Relaxed surfaces of LiNbMoO6 (P-421m)

Miller indices refer to the conventional cell with roughly a = 4.7 Å, c = 9.2 Å. A slab's termination, or an adsorbate's site, needn't be the most stable one. Unless it was free, the lattice is the bulk crystal's, which may come from another functional.

A (110) slab (8 Li, 8 Mo, 8 Nb and 48 O atoms), relaxed in r2SCAN+rVV10:
72
Lattice="6.5924 0 0 0 9.1847 0 0 0 27.4888" pbc="T T F"
O 1.648 3.645 7.188
O 1.648 7.046 7.165
O 1.648 0.75 7.434
Li 1.648 5.381 8.109
Mo 1.648 2.47 8.421
Nb 1.648 8.308 8.352
O 3.602 2.09 8.507
O 6.286 2.09 8.507
O 3.736 8.409 8.535
O 6.152 8.409 8.535
O 3.647 5.682 8.626
O 6.242 5.682 8.626
Li 4.944 3.852 8.823
Nb 4.944 0.829 8.943
Mo 4.944 6.773 9.01
O 1.648 3.461 9.86
O 1.648 0.721 10.034
O 1.648 7.115 10.074
O 4.944 0.736 10.757
O 4.944 3.596 10.773
O 4.944 7.001 10.779
Nb 1.648 0.817 11.841
Mo 1.648 6.662 11.828
Li 1.648 3.82 11.901
O 0.329 5.546 11.96
O 2.967 5.546 11.96
O 0.227 2.118 12.101
O 3.069 2.118 12.101
O 0.337 8.446 12.085
O 2.959 8.446 12.085
Mo 4.944 2.56 12.164
Li 4.944 5.389 12.259
Nb 4.944 8.361 12.382
O 4.944 0.755 13.381
O 4.944 3.707 13.448
O 4.944 6.994 13.583
O 1.648 6.994 13.905
O 1.648 3.707 14.041
O 1.648 0.755 14.108
Nb 1.648 8.361 15.107
Li 1.648 5.389 15.23
Mo 1.648 2.56 15.325
O 3.524 2.118 15.388
O 6.365 2.118 15.388
O 3.633 8.446 15.403
O 6.256 8.446 15.403
O 3.625 5.546 15.529
O 6.264 5.546 15.529
Nb 4.944 0.817 15.648
Li 4.944 3.82 15.587
Mo 4.944 6.662 15.661
O 1.648 0.736 16.732
O 1.648 3.596 16.716
O 1.648 7.001 16.71
O 4.944 7.115 17.415
O 4.944 0.721 17.455
O 4.944 3.461 17.629
Nb 1.648 0.829 18.546
Mo 1.648 6.773 18.479
Li 1.648 3.852 18.666
O 0.351 5.682 18.862
O 2.946 5.682 18.862
O 0.306 2.09 18.982
O 2.99 2.09 18.982
O 0.44 8.409 18.954
O 2.856 8.409 18.954
Mo 4.944 2.47 19.068
Nb 4.944 8.308 19.137
Li 4.944 5.381 19.38
O 4.944 0.75 20.055
O 4.944 3.645 20.301
O 4.944 7.046 20.324

A (110) slab (12 Li, 12 Mo, 12 Nb and 72 O atoms), relaxed in r2SCAN+rVV10 with the first 36 atoms held:
108
Lattice="6.5924 0 0 0 9.1847 0 0 0 34.0812" pbc="T T F"
O 1.648 7.057 13.982
O 1.648 0.74 14.093
O 1.648 3.65 14.07
Nb 4.944 0.819 15.393
O 3.534 2.128 15.393
O 6.354 2.128 15.393
Mo 1.648 2.538 15.393
Li 4.944 3.814 15.393
Li 1.648 5.371 15.393
O 3.622 5.534 15.393
O 6.266 5.534 15.393
Mo 4.944 6.647 15.393
Nb 1.648 8.366 15.393
O 3.644 8.444 15.393
O 6.244 8.444 15.393
O 1.648 0.74 16.692
O 1.648 3.65 16.715
O 1.648 7.057 16.803
O 4.944 7.057 17.279
O 4.944 0.74 17.389
O 4.944 3.65 17.367
Nb 1.648 0.819 18.689
O 0.238 2.128 18.689
O 3.058 2.128 18.689
Mo 4.944 2.538 18.689
Li 1.648 3.814 18.689
Li 4.944 5.371 18.689
O 0.326 5.534 18.689
O 2.97 5.534 18.689
Mo 1.648 6.647 18.689
O 0.348 8.444 18.689
O 2.948 8.444 18.689
Nb 4.944 8.366 18.689
O 4.944 0.74 19.989
O 4.944 3.65 20.011
O 4.944 7.057 20.099
O 1.648 3.604 7.209
O 1.648 7.031 7.299
O 1.648 0.718 7.547
Li 1.648 5.336 8.161
O 3.615 2.094 8.521
O 6.274 2.094 8.521
Mo 1.648 2.446 8.461
Nb 1.648 8.276 8.506
O 3.65 5.67 8.613
O 6.238 5.67 8.613
O 3.744 8.4 8.564
O 6.145 8.4 8.564
Li 4.944 3.836 8.774
Nb 4.944 0.828 8.933
Mo 4.944 6.759 8.997
O 1.648 3.47 9.879
O 1.648 0.726 10.144
O 1.648 7.13 10.213
O 4.944 3.676 10.727
O 4.944 0.763 10.763
O 4.944 6.974 10.778
Li 1.648 3.841 11.934
Nb 1.648 0.849 11.982
Mo 1.648 6.664 12.008
O 0.204 2.165 12.094
O 3.092 2.165 12.094
Mo 4.944 2.623 12.102
O 0.329 5.541 12.052
O 2.967 5.541 12.052
O 0.305 8.474 12.108
O 2.991 8.474 12.108
Li 4.944 5.401 12.152
Nb 4.944 8.4 12.259
O 4.944 0.782 13.366
O 4.944 3.754 13.402
O 4.944 7.009 13.489
O 1.648 7.009 20.592
O 1.648 0.782 20.715
O 1.648 3.754 20.679
Nb 1.648 8.4 21.822
Li 1.648 5.401 21.93
O 3.501 2.165 21.987
O 6.388 2.165 21.987
Mo 1.648 2.623 21.979
O 3.625 5.541 22.029
O 6.264 5.541 22.029
O 3.601 8.474 21.973
O 6.287 8.474 21.973
Nb 4.944 0.849 22.099
Li 4.944 3.841 22.147
Mo 4.944 6.664 22.073
O 1.648 0.763 23.318
O 1.648 6.974 23.303
O 1.648 3.676 23.354
O 4.944 0.726 23.937
O 4.944 7.13 23.868
O 4.944 3.47 24.202
Nb 1.648 0.828 25.148
Mo 1.648 6.759 25.084
Li 1.648 3.836 25.308
O 0.354 5.67 25.469
O 2.942 5.67 25.469
O 0.447 8.4 25.517
O 2.849 8.4 25.517
O 0.319 2.094 25.56
O 2.978 2.094 25.56
Mo 4.944 2.446 25.62
Nb 4.944 8.276 25.575
Li 4.944 5.336 25.92
O 4.944 0.718 26.535
O 4.944 7.031 26.782
O 4.944 3.604 26.872
